Relaxed structures from a DFT study of a Si dangling bond (backed by three Si, a centre of the Pb family) near the interface of SiO2 on Si(110)

They can include metastable forms and reference structures, such as a clean host or a free molecule. Learned potentials proposed many of the starting structures, and made any amorphous part.

A reaction's end (H7O74Si152, net moment 1 μB), relaxed in r2SCAN:
233
Lattice="10.8886 0 0 0 11.5491 0 -0.1241 0.8352 31.0585" pbc="T T T"
Si 1.53 4.093 0.52
Si 7.954 2.178 0.634
Si 7.979 6.098 0.637
Si 1.415 7.882 0.645
Si 1.414 0.351 0.651
Si 2.869 6.042 0.656
Si 2.609 9.91 0.66
Si 6.657 0.243 0.836
Si 2.893 2.182 0.764
Si 6.69 4.146 0.835
Si 8.061 9.935 0.811
Si 6.696 8.029 0.883
H 4.704 9.837 1.137
Si 0.046 4.127 2.433
Si 10.857 0.321 2.526
Si 9.497 2.235 2.455
Si 9.531 6.047 2.451
Si 0.004 7.967 2.549
Si 4.069 9.881 2.589
Si 9.538 9.908 2.62
Si 4.074 6.04 2.682
Si 5.365 0.29 2.766
Si 4.052 2.224 2.78
Si 5.412 4.127 2.767
Si 5.412 7.961 2.814
Si 1.304 0.292 4.497
Si 8.184 2.216 4.463
Si 1.296 4.137 4.474
Si 2.666 6.048 4.548
Si 8.206 6.04 4.463
Si 1.313 7.969 4.52
Si 6.828 0.287 4.578
Si 2.644 2.217 4.613
Si 6.832 4.134 4.598
Si 6.849 7.962 4.628
Si 2.643 9.904 4.553
Si 8.181 9.904 4.556
Si -0.02 0.277 6.449
Si 9.511 2.203 6.419
Si 10.861 4.131 6.427
Si 9.512 6.054 6.43
Si 4.064 9.905 6.447
Si 5.431 0.283 6.475
Si 4.063 2.208 6.489
Si 5.433 4.131 6.489
Si 4.062 6.05 6.457
Si -0.02 7.977 6.462
Si 5.43 7.974 6.501
Si 9.515 9.903 6.484
Si 8.142 2.202 8.35
Si 1.352 0.277 8.374
Si 6.779 0.277 8.399
Si 2.708 2.204 8.405
Si 1.346 4.127 8.354
Si 6.784 4.128 8.406
Si 2.709 6.052 8.382
Si 8.138 6.057 8.357
Si 1.352 7.977 8.383
Si 6.776 7.979 8.426
Si 2.715 9.902 8.389
Si 8.14 9.902 8.396
Si 4.061 2.201 10.327
Si 9.508 2.198 10.271
Si -0.025 4.13 10.274
Si 5.423 4.128 10.326
Si 4.064 6.054 10.309
Si 9.507 6.058 10.276
Si -0.011 7.977 10.311
Si 4.06 9.9 10.333
Si 9.514 9.898 10.308
Si -0.017 11.823 10.298
Si 5.421 11.824 10.322
Si 5.424 7.979 10.353
Si 2.683 2.2 12.233
Si 8.145 2.196 12.196
Si 1.332 4.134 12.203
Si 6.791 4.128 12.238
Si 2.7 6.055 12.224
Si 8.149 6.057 12.205
Si 8.162 9.898 12.234
Si 1.333 11.817 12.235
Si 6.791 11.812 12.231
Si 1.338 7.979 12.254
Si 6.789 7.986 12.277
Si 2.701 9.901 12.265
Si 4.071 2.183 14.127
Si 9.521 2.192 14.099
Si -0.026 4.124 14.123
Si 4.085 6.07 14.13
Si 9.501 6.061 14.125
Si 5.42 11.822 14.146
Si 5.413 4.114 14.151
Si -0.018 7.977 14.192
Si 5.418 7.996 14.209
Si 4.038 9.905 14.22
Si 9.501 9.892 14.17
Si -0.02 11.817 14.166
Si 8.207 2.199 16.029
Si 1.458 4.105 15.953
Si 2.715 6.065 16.023
Si 8.071 6.053 15.99
Si 2.771 2.164 16.07
Si 6.782 4.095 16.06
Si 8.081 9.906 16.054
Si 1.324 11.848 16.11
Si 6.782 11.853 16.058
Si 1.302 7.967 16.159
Si 6.706 7.991 16.192
Si 2.671 9.898 16.176
Si 0.165 4.191 17.847
Si 9.497 5.939 17.811
Si 9.629 2.326 17.93
Si 4.118 2.181 18.016
Si 5.451 4.111 18.015
Si 4.026 5.987 17.962
Si 10.683 7.959 18.011
Si 9.42 9.958 17.958
Si -0.049 11.819 18.047
Si 5.456 11.797 18.003
Si 5.283 7.939 18.155
Si 3.99 9.975 18.164
O 8.586 2.761 19.137
O 8.592 5.515 19.135
H 3.212 2.187 19.205
O 0.99 4.337 19.283
O 3.077 5.96 19.306
O 6.431 11.707 19.33
O 6.366 4.138 19.397
O 8.532 10.08 19.35
O 0.857 11.607 19.409
O 6.087 7.66 19.589
O 3.128 10.285 19.55
Si 7.952 4.14 19.715
Si 1.893 5.329 20.197
Si 0.278 7.918 20.3
Si 7.432 10.841 20.253
Si 1.766 10.658 20.363
O 1.025 6.555 20.795
O 1.06 9.262 20.765
H 9.84 7.944 20.945
Si 6.105 8.179 21.115
O 6.658 9.699 21.099
O 8.281 4.12 21.272
O 8.096 11.882 21.296
O 2.504 4.489 21.42
O 1.961 11.459 21.743
O 4.623 8.218 21.786
O 6.975 7.197 22.087
O 4.958 3.976 22.338
O 3.108 2.094 22.39
Si 3.361 3.688 22.501
Si 8.726 4.591 22.731
Si 7.705 0.828 22.786
O 6.61 2.007 22.782
O 9.185 6.153 22.8
Si 2.089 0.973 22.952
O 9.969 3.713 23.243
Si 8.096 7.263 23.273
O 0.713 1.686 23.425
Si 6.078 3.408 23.377
Si 4.447 8.334 23.392
O 8.416 8.856 23.442
O 9.035 1.268 23.561
O 7.366 4.366 23.607
O 7.017 11.159 23.56
O 3.2 9.269 23.768
Si 10.214 2.283 23.967
O 2.929 4.097 24.016
O 4.134 6.861 24.006
O 5.819 8.923 24.037
Si 7.231 9.709 24.191
O 2.678 11.761 24.261
H 0.352 9.196 24.638
O 0.774 10.057 24.616
O 5.314 3.261 24.81
O 7.819 6.838 24.834
Si 2.372 10.248 24.759
Si 3.865 3.799 25.314
Si 3.613 6.688 25.534
O 10.127 2.523 25.574
O 2.014 6.976 25.626
O 7.603 9.93 25.75
O 10.297 7.139 25.876
O 9.075 4.874 26.124
O 3.989 5.219 26.094
Si 8.816 6.469 26.061
H 6.68 0.722 26.245
O 3.168 2.687 26.235
O 2.849 9.988 26.295
O 4.38 7.819 26.392
Si 9.467 3.429 26.743
Si 0.805 7.016 26.697
Si 6.77 10.906 26.759
O 5.302 10.285 26.922
Si 4.085 9.266 27.045
O 8.131 2.796 27.416
O 8.162 7.058 27.415
O 1.396 1.269 27.609
O 0.896 5.722 27.631
Si 2.661 2.268 27.7
O 0.971 8.274 27.684
O 10.487 3.565 27.997
O 7.45 10.895 28.224
O 9.846 12.024 28.341
O 3.848 1.525 28.501
O 2.19 3.603 28.498
O 9.622 9.408 28.491
Si 0.811 4.442 28.594
O 3.901 8.918 28.635
O 7.477 4.973 28.724
Si 7.48 3.373 28.787
Si 7.462 6.568 28.779
O 5.932 7.123 28.845
Si 0.292 9.145 28.845
Si 0.523 12.105 28.762
O 5.936 2.946 28.879
O 1.04 10.576 28.904
Si 8.903 10.812 28.879
Si 4.784 7.95 29.626
Si 4.836 2.061 29.66
H 3.538 10.354 29.709
O 8.331 2.911 30.101
O 0.573 4.872 30.136
O 8.316 7.031 30.087
O 0.63 1.324 30.188
O 0.429 8.464 30.305
O 3.315 11.053 30.341
O 3.746 6.965 30.383
O 5.653 0.943 30.491
O 8.827 10.884 30.486
O 3.973 2.957 30.693
O 5.502 8.941 30.673
H 5.597 5.028 30.768

A reaction's end (H7O74Si152, net moment 1 μB), relaxed in HSE06:
233
Lattice="10.8886 0 0 0 11.5491 0 -0.1241 0.8352 31.0585" pbc="T T T"
Si 1.493 4.074 0.556
Si 1.464 0.337 0.676
Si 7.924 2.149 0.655
Si 2.857 6.005 0.691
Si 7.966 6.055 0.665
Si 1.402 7.841 0.687
Si 2.896 2.202 0.815
Si 2.611 9.853 0.842
Si 8.046 9.909 0.821
Si 6.617 0.205 0.877
Si 6.663 4.119 0.868
Si 6.694 7.997 0.896
Si 10.867 0.288 2.539
Si 9.471 2.188 2.474
Si 0.012 4.095 2.457
Si 9.509 6.019 2.474
Si 10.866 7.943 2.577
Si 9.517 9.893 2.633
Si 4.053 6.017 2.711
Si 3.995 9.858 2.742
Si 5.333 0.241 2.797
Si 4.043 2.199 2.824
Si 5.398 4.104 2.805
Si 5.374 7.962 2.796
Si 1.285 0.275 4.526
Si 8.163 2.187 4.48
Si 1.278 4.112 4.486
Si 8.174 6.03 4.473
Si 1.289 7.948 4.541
Si 6.815 0.257 4.599
Si 2.622 2.195 4.644
Si 6.828 4.115 4.622
Si 2.638 6.027 4.57
Si 6.821 7.957 4.617
Si 2.611 9.884 4.608
Si 8.166 9.883 4.57
Si 9.493 2.194 6.431
Si 10.845 4.12 6.434
Si 9.49 6.045 6.433
Si 5.419 0.273 6.494
Si 10.848 0.269 6.469
Si 4.054 2.204 6.505
Si 5.425 4.124 6.504
Si 4.051 6.045 6.464
Si 5.418 7.966 6.505
Si 10.849 7.96 6.48
Si 4.052 9.9 6.482
Si 9.501 9.893 6.497
Si 1.347 0.278 8.378
Si 6.778 0.279 8.405
Si 2.694 2.203 8.412
Si 8.129 2.201 8.358
Si 1.34 4.13 8.35
Si 6.78 4.13 8.411
Si 2.698 6.049 8.386
Si 8.126 6.055 8.358
Si 1.348 7.976 8.388
Si 6.773 7.98 8.423
Si 2.7 9.899 8.409
Si 8.128 9.9 8.404
Si -0.021 0.279 10.297
Si 5.418 0.28 10.321
Si 4.059 2.207 10.322
Si 9.508 2.206 10.267
Si -0.026 4.136 10.27
Si 5.418 4.132 10.324
Si 4.063 6.059 10.305
Si 9.505 6.064 10.268
Si -0.014 7.982 10.309
Si 5.422 7.983 10.348
Si 4.061 9.904 10.333
Si 9.514 9.903 10.302
Si 2.681 2.209 12.223
Si 8.144 2.205 12.185
Si 1.337 4.145 12.191
Si 6.795 4.138 12.225
Si 2.701 6.064 12.217
Si 8.149 6.065 12.191
Si 1.343 7.988 12.241
Si 8.161 9.905 12.224
Si 1.337 11.827 12.224
Si 6.796 11.822 12.221
Si 6.793 7.995 12.265
Si 2.702 9.909 12.258
Si 4.077 2.194 14.108
Si 9.529 2.203 14.08
Si -0.021 4.136 14.108
Si 5.416 4.126 14.132
Si 4.091 6.082 14.117
Si 9.508 6.073 14.103
Si -0.017 11.826 14.15
Si 5.425 11.833 14.132
Si -0.014 7.988 14.174
Si 5.424 8.008 14.198
Si 4.045 9.916 14.206
Si 9.506 9.902 14.155
Si 1.47 4.116 15.932
Si 2.779 2.173 16.046
Si 8.217 2.209 16.007
Si 6.798 4.105 16.027
Si 2.722 6.077 16.01
Si 8.078 6.066 15.964
Si 8.085 9.916 16.036
Si 6.791 11.864 16.04
Si 1.307 7.978 16.137
Si 1.332 11.858 16.087
Si 6.711 8 16.182
Si 2.673 9.908 16.153
Si 0.18 4.202 17.826
Si 9.506 5.945 17.78
Si 9.645 2.339 17.901
Si 4.04 5.982 17.943
Si 9.423 9.974 17.938
Si 4.133 2.19 17.983
Si 5.471 4.113 17.976
Si 10.681 7.97 17.981
Si -0.039 11.832 18.021
Si 5.46 11.8 17.979
Si 5.278 7.945 18.143
Si 3.988 9.984 18.137
O 8.614 2.768 19.12
O 8.603 5.518 19.103
H 3.236 2.206 19.176
O 0.998 4.346 19.268
O 3.118 5.915 19.304
O 8.539 10.101 19.333
O 6.418 11.696 19.318
O 6.385 4.132 19.358
O 0.86 11.624 19.389
O 3.129 10.3 19.526
O 6.06 7.674 19.593
Si 7.967 4.144 19.678
Si 1.908 5.328 20.181
Si 7.431 10.843 20.232
Si 0.291 7.924 20.261
Si 1.765 10.668 20.332
O 1.06 9.273 20.728
O 1.059 6.574 20.756
H 9.865 7.935 20.928
Si 6.104 8.188 21.113
O 6.674 9.698 21.092
O 8.286 4.135 21.24
O 8.08 11.884 21.287
O 2.481 4.502 21.438
O 1.944 11.45 21.73
O 4.634 8.236 21.81
O 6.969 7.21 22.096
O 4.933 3.959 22.339
O 3.071 2.093 22.368
Si 3.337 3.68 22.498
Si 8.715 4.592 22.701
Si 7.691 0.821 22.773
O 6.595 1.997 22.782
O 9.173 6.151 22.799
Si 2.064 0.967 22.931
O 9.946 3.706 23.23
Si 8.089 7.258 23.278
O 0.689 1.672 23.416
Si 6.069 3.402 23.359
Si 4.456 8.344 23.41
O 8.417 8.847 23.459
O 9.016 1.264 23.557
O 7.35 4.367 23.568
O 7.015 11.151 23.559
O 3.215 9.281 23.792
Si 10.194 2.279 23.951
O 2.927 4.058 24.03
O 4.125 6.879 24.035
O 5.823 8.922 24.072
Si 7.236 9.708 24.195
O 2.665 11.775 24.249
H 0.419 9.172 24.514
O 0.799 10.034 24.676
O 5.33 3.266 24.807
O 7.821 6.83 24.841
Si 2.393 10.268 24.769
Si 3.882 3.788 25.315
Si 3.59 6.679 25.548
O 10.112 2.523 25.561
O 1.99 6.942 25.642
O 7.611 9.942 25.751
O 10.279 7.125 25.925
O 9.048 4.861 26.134
O 3.986 5.21 26.09
Si 8.798 6.455 26.077
O 3.239 2.671 26.275
O 2.903 10.039 26.305
H 6.618 12.251 26.26
O 4.327 7.8 26.446
Si 9.468 3.422 26.738
Si 0.794 7.023 26.723
Si 6.782 10.893 26.774
O 5.347 10.22 27.015
Si 4.085 9.258 27.075
O 8.155 2.774 27.445
O 8.129 7.021 27.433
O 1.411 1.271 27.616
Si 2.659 2.284 27.716
O 0.883 5.764 27.701
O 0.998 8.3 27.68
O 10.5 3.576 27.976
O 7.499 10.922 28.219
O 9.894 12.016 28.383
O 2.187 3.628 28.482
O 9.673 9.425 28.515
O 3.794 1.533 28.601
Si 0.803 4.452 28.611
O 7.429 4.933 28.737
O 3.882 8.924 28.683
Si 7.514 3.342 28.819
Si 7.429 6.528 28.794
O 5.896 7.076 28.841
Si 0.567 12.097 28.783
O 5.991 2.837 28.941
Si 0.339 9.157 28.86
O 1.121 10.578 28.943
Si 8.934 10.814 28.901
Si 4.778 7.908 29.647
Si 4.803 2.115 29.715
H 3.558 10.126 29.74
O 8.356 2.905 30.139
O 8.272 6.989 30.104
O 0.705 1.296 30.207
O 0.559 4.827 30.161
O 0.467 8.478 30.315
O 3.732 6.955 30.414
O 3.538 10.791 30.479
O 8.815 10.878 30.5
H 4.399 11.322 30.529
O 5.439 0.869 30.582
O 3.982 3.049 30.727
O 5.53 8.911 30.655
H 5.586 5.02 30.79

A reaction's end (H7O74Si152, net moment 1 μB), relaxed in HSE06:
233
Lattice="10.8886 0 0 0 11.5491 0 -0.1241 0.8352 31.0585" pbc="T T T"
Si 1.53 4.088 0.538
Si 1.429 0.347 0.68
Si 7.954 2.182 0.663
Si 2.869 6.04 0.671
Si 7.977 6.101 0.654
Si 1.418 7.88 0.666
Si 2.622 9.903 0.688
Si 2.898 2.185 0.79
Si 8.048 9.94 0.827
Si 6.65 0.251 0.863
Si 6.692 4.149 0.862
Si 6.69 8.029 0.901
H 4.693 9.844 1.156
Si 0.045 4.128 2.447
Si 10.859 0.32 2.543
Si 9.501 2.235 2.476
Si 9.531 6.047 2.465
Si 0.001 7.967 2.562
Si 4.078 9.88 2.622
Si 9.537 9.909 2.628
Si 4.074 6.037 2.698
Si 5.365 0.29 2.793
Si 4.058 2.226 2.802
Si 5.414 4.128 2.791
Si 5.411 7.958 2.832
Si 1.303 0.293 4.511
Si 8.188 2.217 4.477
Si 1.296 4.138 4.484
Si 8.209 6.04 4.475
Si 1.311 7.969 4.529
Si 6.835 0.288 4.594
Si 2.642 2.219 4.626
Si 6.836 4.134 4.615
Si 2.664 6.049 4.559
Si 6.854 7.96 4.639
Si 2.639 9.904 4.564
Si 8.183 9.903 4.564
Si 9.514 2.203 6.428
Si -0.026 4.131 6.434
Si 9.515 6.054 6.437
Si -0.021 0.278 6.457
Si 5.432 0.283 6.482
Si 4.065 2.208 6.495
Si 5.433 4.132 6.497
Si 4.064 6.051 6.462
Si -0.02 7.977 6.469
Si 5.431 7.974 6.506
Si 4.067 9.905 6.453
Si 9.517 9.903 6.489
Si 1.354 0.276 8.376
Si 6.781 0.277 8.402
Si 2.709 2.204 8.406
Si 8.142 2.202 8.352
Si 1.349 4.128 8.355
Si 6.786 4.129 8.409
Si 2.711 6.052 8.383
Si 8.138 6.058 8.357
Si 1.355 7.978 8.383
Si 6.777 7.979 8.428
Si 2.717 9.902 8.391
Si 8.14 9.902 8.397
Si 4.064 2.201 10.324
Si 9.511 2.199 10.268
Si -0.024 4.131 10.27
Si 5.423 4.128 10.323
Si 4.067 6.054 10.307
Si 9.509 6.059 10.271
Si -0.01 7.978 10.307
Si 4.064 9.9 10.33
Si 9.516 9.898 10.303
Si -0.016 11.823 10.294
Si 5.422 11.824 10.32
Si 5.425 7.98 10.352
Si 2.682 2.2 12.223
Si 8.146 2.196 12.187
Si 1.335 4.135 12.195
Si 6.794 4.129 12.229
Si 2.701 6.056 12.218
Si 8.151 6.058 12.194
Si 1.341 7.98 12.245
Si 8.163 9.898 12.226
Si 1.335 11.816 12.226
Si 6.795 11.812 12.224
Si 6.792 7.987 12.272
Si 2.703 9.902 12.258
Si 4.074 2.183 14.11
Si 9.526 2.192 14.084
Si -0.024 4.125 14.112
Si 5.412 4.115 14.134
Si 4.087 6.072 14.119
Si 9.505 6.063 14.109
Si 5.422 11.822 14.133
Si -0.016 7.978 14.178
Si 5.421 7.997 14.2
Si 4.041 9.904 14.208
Si 9.504 9.891 14.159
Si -0.019 11.816 14.151
Si 1.466 4.106 15.933
Si 2.776 2.163 16.048
Si 8.211 2.199 16.009
Si 6.791 4.094 16.031
Si 2.718 6.067 16.01
Si 8.071 6.056 15.967
Si 8.08 9.906 16.038
Si 6.786 11.854 16.041
Si 1.302 7.968 16.142
Si 1.329 11.849 16.088
Si 6.705 7.991 16.184
Si 2.67 9.898 16.158
Si 0.172 4.194 17.825
Si 9.5 5.937 17.782
Si 9.638 2.33 17.903
Si 4.035 5.977 17.944
Si 9.42 9.966 17.939
Si 4.129 2.181 17.986
Si 5.465 4.106 17.982
Si 10.675 7.961 17.986
Si -0.044 11.824 18.02
Si 5.458 11.793 17.982
Si 5.275 7.938 18.148
Si 3.985 9.978 18.145
O 8.606 2.761 19.116
O 8.597 5.508 19.101
H 3.227 2.194 19.174
O 0.99 4.34 19.261
O 3.1 5.918 19.293
O 8.54 10.101 19.332
O 6.424 11.695 19.311
O 6.381 4.125 19.358
O 0.858 11.616 19.381
O 3.125 10.302 19.528
O 6.066 7.665 19.586
Si 7.962 4.136 19.685
Si 1.9 5.321 20.178
Si 7.432 10.843 20.236
Si 0.285 7.918 20.269
Si 1.76 10.667 20.337
O 1.06 9.267 20.72
O 1.048 6.565 20.754
H 9.856 7.934 20.929
Si 6.106 8.18 21.111
O 6.669 9.693 21.078
O 8.286 4.124 21.242
O 8.079 11.885 21.285
O 2.481 4.489 21.419
O 1.929 11.456 21.726
O 4.632 8.226 21.793
O 6.976 7.203 22.084
O 4.928 3.948 22.324
O 3.059 2.09 22.37
Si 3.332 3.675 22.493
Si 8.705 4.585 22.708
Si 7.687 0.817 22.777
O 6.593 1.995 22.779
O 9.169 6.143 22.791
Si 2.051 0.965 22.939
O 9.932 3.697 23.237
Si 8.091 7.255 23.275
O 0.678 1.671 23.422
Si 6.056 3.396 23.358
Si 4.452 8.338 23.397
O 8.417 8.845 23.445
O 7.003 11.14 23.541
O 9.009 1.255 23.564
O 7.335 4.367 23.564
O 3.22 9.287 23.769
Si 10.183 2.274 23.966
O 2.917 4.076 24.013
O 4.111 6.872 24.009
O 5.83 8.904 24.046
Si 7.234 9.701 24.188
O 2.654 11.764 24.246
H 0.387 9.165 24.633
O 0.791 10.032 24.629
O 5.305 3.257 24.797
O 7.827 6.829 24.836
Si 2.383 10.253 24.76
Si 3.859 3.792 25.307
Si 3.598 6.687 25.535
O 10.098 2.522 25.572
O 2.001 6.965 25.645
O 7.613 9.943 25.737
O 10.291 7.123 25.903
O 9.055 4.868 26.136
O 3.984 5.216 26.076
Si 8.807 6.461 26.074
H 6.658 0.719 26.239
O 3.178 2.687 26.246
O 2.879 10.002 26.291
O 4.364 7.81 26.399
Si 0.798 7.019 26.72
Si 9.461 3.428 26.752
Si 6.779 10.905 26.754
O 5.328 10.257 26.936
Si 4.096 9.26 27.051
O 8.147 7.049 27.425
O 8.139 2.797 27.451
O 1.411 1.276 27.64
Si 2.671 2.279 27.713
O 0.896 5.746 27.677
O 0.963 8.288 27.688
O 10.5 3.577 27.985
O 7.476 10.912 28.207
O 9.865 12.029 28.376
O 3.858 1.548 28.521
O 2.196 3.619 28.494
O 9.631 9.418 28.523
Si 0.815 4.447 28.606
O 3.913 8.914 28.641
Si 7.489 3.377 28.818
O 7.487 4.974 28.751
Si 7.457 6.566 28.796
Si 0.54 12.106 28.79
O 5.945 2.957 28.912
O 5.927 7.109 28.862
Si 0.3 9.153 28.862
O 1.053 10.578 28.919
Si 8.91 10.822 28.894
Si 4.784 7.944 29.638
Si 4.838 2.08 29.686
H 3.536 10.338 29.735
O 8.333 2.92 30.135
O 8.304 7.033 30.106
O 0.65 1.312 30.219
O 0.579 4.848 30.155
O 0.449 8.473 30.318
O 3.741 6.972 30.401
O 3.32 11.033 30.367
O 5.644 0.963 30.524
O 8.796 10.892 30.496
O 3.968 2.973 30.713
O 5.507 8.927 30.686
H 5.599 5.028 30.797
